Relaxed structures from a DFT study of AlMe3 adsorbed on bare Cu(111)

They can include metastable forms and reference structures, such as a clean host or a free molecule. Learned potentials proposed many of the starting structures, and made any amorphous part.

A slab (AlC3Cu64H9), relaxed in r2SCAN+rVV10 with the first 32 atoms held:
77
Lattice="10.07 0 0 -5.035 8.7209 0 0 0 27" pbc="T T F"
Cu 0 1.454 5
Cu 2.518 1.454 5
Cu 5.035 1.454 5
Cu 7.553 1.454 5
Cu -1.259 3.634 5
Cu 1.259 3.634 5
Cu 3.776 3.634 5
Cu 6.294 3.634 5
Cu -2.518 5.814 5
Cu 0 5.814 5
Cu 2.518 5.814 5
Cu 5.035 5.814 5
Cu -3.776 7.994 5
Cu -1.259 7.994 5
Cu 1.259 7.994 5
Cu 3.776 7.994 5
Cu 1.259 0.727 7.056
Cu 3.776 0.727 7.056
Cu 6.294 0.727 7.056
Cu 8.811 0.727 7.056
Cu 0 2.907 7.056
Cu 2.518 2.907 7.056
Cu 5.035 2.907 7.056
Cu 7.553 2.907 7.056
Cu -1.259 5.087 7.056
Cu 1.259 5.087 7.056
Cu 3.776 5.087 7.056
Cu 6.294 5.087 7.056
Cu -2.518 7.267 7.056
Cu 0 7.267 7.056
Cu 2.518 7.267 7.056
Cu 5.035 7.267 7.056
Cu 2.478 0.048 9.132
Cu 4.994 0.019 9.095
Cu 7.515 0.025 9.091
Cu 10.038 0.022 9.095
Cu 1.243 2.19 9.133
Cu 3.72 2.192 9.129
Cu 6.255 2.202 9.089
Cu 8.777 2.203 9.091
Cu -0.04 4.378 9.085
Cu 2.481 4.38 9.091
Cu 5.001 4.378 9.084
Cu 7.515 4.386 9.093
Cu -1.297 6.563 9.087
Cu 1.221 6.562 9.093
Cu 3.742 6.563 9.096
Cu 6.257 6.56 9.086
Cu -0.074 1.48 11.11
Cu 5.014 1.48 11.106
Cu 7.504 1.483 11.127
Cu -1.311 3.664 11.121
Cu 1.201 3.687 11.098
Cu 3.74 3.686 11.096
Cu 6.248 3.664 11.122
Cu -2.566 5.837 11.128
Cu -0.047 5.837 11.115
Cu 2.469 5.848 11.127
Cu 4.984 5.836 11.117
Cu -3.832 8.004 11.12
Cu -1.304 8.005 11.125
Cu 1.218 8.019 11.116
Cu 3.719 8.02 11.115
Cu 2.469 1.492 11.362
Al -2.587 8.633 13.318
C 2.497 2.028 13.479
H 3.414 2.62 13.487
H 1.632 2.695 13.476
H 0.001 8.452 13.816
H 4.898 8.564 13.831
H -0.782 6.884 14.014
H 5.593 6.949 13.972
C -4.28 8.011 14.138
C -0.918 7.961 14.147
H 2.468 1.596 14.503
H -4.167 8.149 15.223
H -1.013 8.142 15.227

A slab (AlC3Cu64H9), relaxed in r2SCAN+rVV10 with the first 32 atoms held:
77
Lattice="10.07 0 0 -5.035 8.7209 0 0 0 27" pbc="T T F"
Cu 0 1.454 5
Cu 2.518 1.454 5
Cu 5.035 1.454 5
Cu 7.553 1.454 5
Cu -1.259 3.634 5
Cu 1.259 3.634 5
Cu 3.776 3.634 5
Cu 6.294 3.634 5
Cu -2.518 5.814 5
Cu 0 5.814 5
Cu 2.518 5.814 5
Cu 5.035 5.814 5
Cu -3.776 7.994 5
Cu -1.259 7.994 5
Cu 1.259 7.994 5
Cu 3.776 7.994 5
Cu 1.259 0.727 7.056
Cu 3.776 0.727 7.056
Cu 6.294 0.727 7.056
Cu 8.811 0.727 7.056
Cu 0 2.907 7.056
Cu 2.518 2.907 7.056
Cu 5.035 2.907 7.056
Cu 7.553 2.907 7.056
Cu -1.259 5.087 7.056
Cu 1.259 5.087 7.056
Cu 3.776 5.087 7.056
Cu 6.294 5.087 7.056
Cu -2.518 7.267 7.056
Cu 0 7.267 7.056
Cu 2.518 7.267 7.056
Cu 5.035 7.267 7.056
Cu 2.482 0.02 9.096
Cu 4.997 0.02 9.097
Cu 7.518 0.021 9.085
Cu 10.03 0.022 9.086
Cu 1.222 2.203 9.09
Cu 3.741 2.203 9.093
Cu 6.257 2.203 9.09
Cu 8.772 2.227 9.132
Cu -0.056 4.371 9.13
Cu 2.479 4.384 9.091
Cu 5 4.384 9.089
Cu 7.534 4.37 9.135
Cu -1.297 6.562 9.088
Cu 1.221 6.562 9.092
Cu 3.738 6.564 9.087
Cu 6.261 6.558 9.092
Cu -0.031 1.463 11.098
Cu 2.477 1.478 11.125
Cu 4.981 1.477 11.13
Cu 7.485 1.463 11.096
Cu 1.236 3.658 11.107
Cu 3.728 3.661 11.128
Cu 6.218 3.654 11.106
Cu 2.476 5.844 11.113
Cu 4.981 5.843 11.11
Cu -2.567 5.863 11.13
Cu -0.048 5.862 11.114
Cu -3.829 8.028 11.117
Cu -1.308 8.027 11.129
Cu 1.214 8.028 11.12
Cu 3.728 8.02 11.119
Cu -1.304 3.65 11.365
Al -1.278 5.239 13.32
H -0.45 2.466 13.483
H 7.837 2.516 13.483
C -1.324 3.122 13.48
H 6.196 5.423 13.799
H 1.3 5.302 13.85
H 0.606 6.917 13.989
H -3.089 6.989 14.004
C -2.955 5.912 14.133
C 0.407 5.855 14.155
H -1.31 3.556 14.502
H -2.864 5.727 15.214
H 0.291 5.718 15.239

A slab (AlC3Cu64H9), relaxed in r2SCAN+rVV10 with the first 32 atoms held:
77
Lattice="10.07 0 0 -5.035 8.7209 0 0 0 27" pbc="T T F"
Cu 0 1.454 5
Cu 2.518 1.454 5
Cu 5.035 1.454 5
Cu 7.553 1.454 5
Cu -1.259 3.634 5
Cu 1.259 3.634 5
Cu 3.776 3.634 5
Cu 6.294 3.634 5
Cu -2.518 5.814 5
Cu 0 5.814 5
Cu 2.518 5.814 5
Cu 5.035 5.814 5
Cu -3.776 7.994 5
Cu -1.259 7.994 5
Cu 1.259 7.994 5
Cu 3.776 7.994 5
Cu 1.259 0.727 7.056
Cu 3.776 0.727 7.056
Cu 6.294 0.727 7.056
Cu 8.811 0.727 7.056
Cu 0 2.907 7.056
Cu 2.518 2.907 7.056
Cu 5.035 2.907 7.056
Cu 7.553 2.907 7.056
Cu -1.259 5.087 7.056
Cu 1.259 5.087 7.056
Cu 3.776 5.087 7.056
Cu 6.294 5.087 7.056
Cu -2.518 7.267 7.056
Cu 0 7.267 7.056
Cu 2.518 7.267 7.056
Cu 5.035 7.267 7.056
Cu 2.503 0.008 9.135
Cu 4.977 0.012 9.133
Cu 7.512 0.022 9.092
Cu 10.035 0.024 9.084
Cu 1.221 2.199 9.084
Cu 3.74 2.201 9.092
Cu 6.258 2.199 9.091
Cu 8.776 2.201 9.084
Cu -0.039 4.385 9.092
Cu 2.479 4.382 9.095
Cu 4.999 4.381 9.096
Cu 7.519 4.382 9.091
Cu -1.298 6.585 9.134
Cu 1.223 6.561 9.086
Cu 3.738 6.563 9.095
Cu 6.258 6.561 9.091
Cu -0.051 1.483 11.116
Cu 2.463 1.507 11.098
Cu 4.995 1.507 11.104
Cu 7.511 1.487 11.111
Cu -1.308 3.654 11.112
Cu 1.213 3.654 11.118
Cu 3.728 3.669 11.129
Cu 6.246 3.662 11.131
Cu -2.583 5.823 11.104
Cu -0.029 5.829 11.122
Cu 2.473 5.84 11.128
Cu 4.98 5.838 11.129
Cu -3.85 8.014 11.099
Cu 1.231 8.012 11.122
Cu 3.736 8.023 11.116
Cu -1.314 8.027 11.372
Al 0.076 7.232 13.319
H 3.091 0.624 13.45
H -2.724 7.744 13.54
C -1.767 8.268 13.491
H 6.549 0.682 13.794
H -1.047 4.881 13.785
H 2.492 7.948 13.995
H 0.693 4.819 14.066
C -0.191 5.456 14.15
C 1.489 8.361 14.128
H -1.343 8.137 14.51
H -0.357 5.638 15.221
H 1.287 8.373 15.21

A slab (AlC3Cu64H9), relaxed in r2SCAN+rVV10 with the first 32 atoms held:
77
Lattice="10.07 0 0 -5.035 8.7209 0 0 0 27" pbc="T T F"
Cu 0 1.454 5
Cu 2.518 1.454 5
Cu 5.035 1.454 5
Cu 7.553 1.454 5
Cu -1.259 3.634 5
Cu 1.259 3.634 5
Cu 3.776 3.634 5
Cu 6.294 3.634 5
Cu -2.518 5.814 5
Cu 0 5.814 5
Cu 2.518 5.814 5
Cu 5.035 5.814 5
Cu -3.776 7.994 5
Cu -1.259 7.994 5
Cu 1.259 7.994 5
Cu 3.776 7.994 5
Cu 1.259 0.727 7.056
Cu 3.776 0.727 7.056
Cu 6.294 0.727 7.056
Cu 8.811 0.727 7.056
Cu 0 2.907 7.056
Cu 2.518 2.907 7.056
Cu 5.035 2.907 7.056
Cu 7.553 2.907 7.056
Cu -1.259 5.087 7.056
Cu 1.259 5.087 7.056
Cu 3.776 5.087 7.056
Cu 6.294 5.087 7.056
Cu -2.518 7.267 7.056
Cu 0 7.267 7.056
Cu 2.518 7.267 7.056
Cu 5.035 7.267 7.056
Cu 2.476 0.024 9.112
Cu 4.997 0.022 9.091
Cu 7.514 0.022 9.092
Cu 10.034 0.024 9.112
Cu 1.222 2.198 9.114
Cu 3.73 2.198 9.106
Cu 6.255 2.204 9.085
Cu 8.781 2.198 9.102
Cu -0.038 4.382 9.092
Cu 2.48 4.381 9.092
Cu 4.999 4.381 9.084
Cu 7.512 4.382 9.086
Cu -1.298 6.562 9.091
Cu 1.221 6.562 9.094
Cu 3.739 6.563 9.093
Cu 6.254 6.57 9.104
Cu 4.999 1.481 11.109
Cu 7.491 1.481 11.109
Cu -1.314 3.675 11.109
Cu 1.209 3.679 11.112
Cu 3.731 3.673 11.109
Cu 6.243 3.662 11.117
Cu -2.562 5.833 11.11
Cu -0.048 5.844 11.126
Cu 2.466 5.843 11.129
Cu 4.977 5.831 11.11
Cu -1.296 8.014 11.111
Cu 1.209 8.02 11.126
Cu 3.711 8.016 11.112
Cu -0.057 1.488 11.175
Cu 2.474 1.483 11.181
Cu -3.829 8.016 11.173
Al 1.202 0.749 13.377
H 3.088 2.664 13.648
H 3.837 1.058 13.737
H 8.684 1.403 13.694
H -0.389 2.868 13.734
H -3.099 6.896 13.68
H 5.204 7.031 13.736
C 2.917 1.62 13.921
C -0.399 1.796 13.949
C -3.93 7.556 13.942
H 2.767 1.619 15.015
H -0.307 1.699 15.044
H -3.883 7.684 15.037

The free adsorbate (AlC3H9), relaxed in r2SCAN+rVV10:
13
AlC3H9
Al 0 0.017 0.014
C -0.034 -1.936 -0.035
H -0.086 -2.335 0.985
H 0.86 -2.37 -0.488
H -0.906 -2.333 -0.56
C -1.684 1.006 0.033
H -2.47 0.484 0.584
H -2.061 1.124 -0.99
H -1.593 2.013 0.447
C 1.717 0.947 0.016
H 1.648 1.999 0.298
H 2.442 0.468 0.681
H 2.165 0.915 -0.983

A slab (AlC3Cu64H9), relaxed in rev-vdW-DF2 with the first 32 atoms held:
77
Lattice="10.204 0 0 -5.102 8.8369 0 0 0 27.3591" pbc="T T F"
Cu 0 1.473 5.066
Cu 2.551 1.473 5.066
Cu 5.102 1.473 5.066
Cu 7.653 1.473 5.066
Cu -1.276 3.682 5.066
Cu 1.276 3.682 5.066
Cu 3.826 3.682 5.066
Cu 6.378 3.682 5.066
Cu -2.551 5.891 5.066
Cu 0 5.891 5.066
Cu 2.551 5.891 5.066
Cu 5.102 5.891 5.066
Cu -3.826 8.1 5.066
Cu -1.276 8.1 5.066
Cu 1.276 8.1 5.066
Cu 3.826 8.1 5.066
Cu 1.276 0.737 7.15
Cu 3.826 0.737 7.15
Cu 6.378 0.737 7.15
Cu 8.928 0.737 7.15
Cu 0 2.946 7.15
Cu 2.551 2.946 7.15
Cu 5.102 2.946 7.15
Cu 7.653 2.946 7.15
Cu -1.276 5.155 7.15
Cu 1.276 5.155 7.15
Cu 3.826 5.155 7.15
Cu 6.378 5.155 7.15
Cu -2.551 7.364 7.15
Cu 0 7.364 7.15
Cu 2.552 7.364 7.15
Cu 5.102 7.364 7.15
Cu 2.518 0.019 9.214
Cu 5.067 0.019 9.214
Cu 7.621 0.019 9.202
Cu 10.167 0.02 9.203
Cu 1.242 2.23 9.208
Cu 3.793 2.23 9.213
Cu 6.343 2.23 9.208
Cu 2.515 4.44 9.208
Cu 5.069 4.44 9.207
Cu -1.311 6.647 9.206
Cu 1.239 6.646 9.21
Cu 3.791 6.649 9.205
Cu 6.347 6.642 9.209
Cu 8.892 2.257 9.252
Cu -0.055 4.427 9.251
Cu 7.638 4.426 9.255
Cu -0.027 1.479 11.241
Cu 7.59 1.479 11.24
Cu 2.514 1.494 11.274
Cu 5.053 1.493 11.279
Cu 1.257 3.703 11.252
Cu 3.783 3.706 11.277
Cu 6.307 3.699 11.252
Cu -2.594 5.936 11.275
Cu -0.045 5.935 11.264
Cu 2.514 5.918 11.26
Cu 5.053 5.917 11.257
Cu -3.874 8.13 11.264
Cu -1.32 8.13 11.276
Cu 1.236 8.13 11.267
Cu 3.783 8.123 11.268
Cu -1.316 3.7 11.531
Al -1.3 5.314 13.507
H -0.46 2.528 13.656
H 7.947 2.599 13.687
C -1.333 3.195 13.687
H 1.297 5.425 14.024
H 6.299 5.496 13.992
H 0.559 7.034 14.189
H -3.111 7.073 14.21
C -2.98 5.986 14.332
C 0.388 5.957 14.341
H -1.292 3.617 14.723
H -2.882 5.789 15.417
H 0.271 5.798 15.43

A slab (AlC3Cu64H9), relaxed in vdW-DF2 with the first 32 atoms held:
77
Lattice="10.6168 0 0 -5.3084 9.1944 0 0 0 28.4661" pbc="T T F"
Cu 0 1.533 5.271
Cu 2.655 1.533 5.271
Cu 5.308 1.533 5.271
Cu 7.963 1.533 5.271
Cu -1.327 3.831 5.271
Cu 1.327 3.831 5.271
Cu 3.981 3.831 5.271
Cu 6.636 3.831 5.271
Cu -2.655 6.13 5.271
Cu 0 6.13 5.271
Cu 2.655 6.13 5.271
Cu 5.308 6.13 5.271
Cu -3.981 8.428 5.271
Cu -1.327 8.428 5.271
Cu 1.327 8.428 5.271
Cu 3.981 8.428 5.271
Cu 1.327 0.766 7.439
Cu 3.981 0.766 7.439
Cu 6.636 0.766 7.439
Cu 9.289 0.766 7.439
Cu 0 3.065 7.439
Cu 2.655 3.065 7.439
Cu 5.308 3.065 7.439
Cu 7.963 3.065 7.439
Cu -1.327 5.363 7.439
Cu 1.327 5.363 7.439
Cu 3.981 5.363 7.439
Cu 6.636 5.363 7.439
Cu -2.655 7.662 7.439
Cu 0 7.662 7.439
Cu 2.655 7.662 7.439
Cu 5.308 7.662 7.439
Cu 2.63 0.014 9.588
Cu 5.285 0.014 9.587
Cu 7.94 0.013 9.588
Cu 10.593 0.013 9.587
Cu 1.304 2.311 9.588
Cu 3.958 2.312 9.589
Cu 6.612 2.311 9.588
Cu 9.266 2.312 9.59
Cu -0.023 4.609 9.583
Cu 2.632 4.611 9.588
Cu 5.284 4.61 9.588
Cu 7.937 4.609 9.585
Cu -1.351 6.91 9.582
Cu 1.304 6.91 9.587
Cu 3.958 6.91 9.589
Cu 6.612 6.909 9.59
Cu -0.023 1.544 11.74
Cu 2.631 1.545 11.744
Cu 5.284 1.546 11.745
Cu 7.938 1.546 11.743
Cu -1.351 3.847 11.737
Cu 1.304 3.845 11.736
Cu 3.957 3.844 11.746
Cu 6.61 3.843 11.74
Cu -2.674 6.141 11.738
Cu -0.03 6.139 11.734
Cu 2.631 6.142 11.739
Cu 5.285 6.142 11.742
Cu -4.006 8.443 11.741
Cu -1.351 8.442 11.734
Cu 1.303 8.444 11.739
Cu 3.957 8.441 11.744
H -1.423 3.255 14.822
H -3.374 5.998 14.839
H 0.699 7.893 14.811
H 0.338 3.427 14.892
H 1.719 6.445 14.854
H -2.637 7.606 14.907
Al -0.79 5.77 15.165
C -0.605 3.8 15.305
C -2.588 6.592 15.317
C 0.827 6.913 15.283
H 1.049 7.103 16.343
H -0.623 3.511 16.365
H -2.858 6.668 16.379
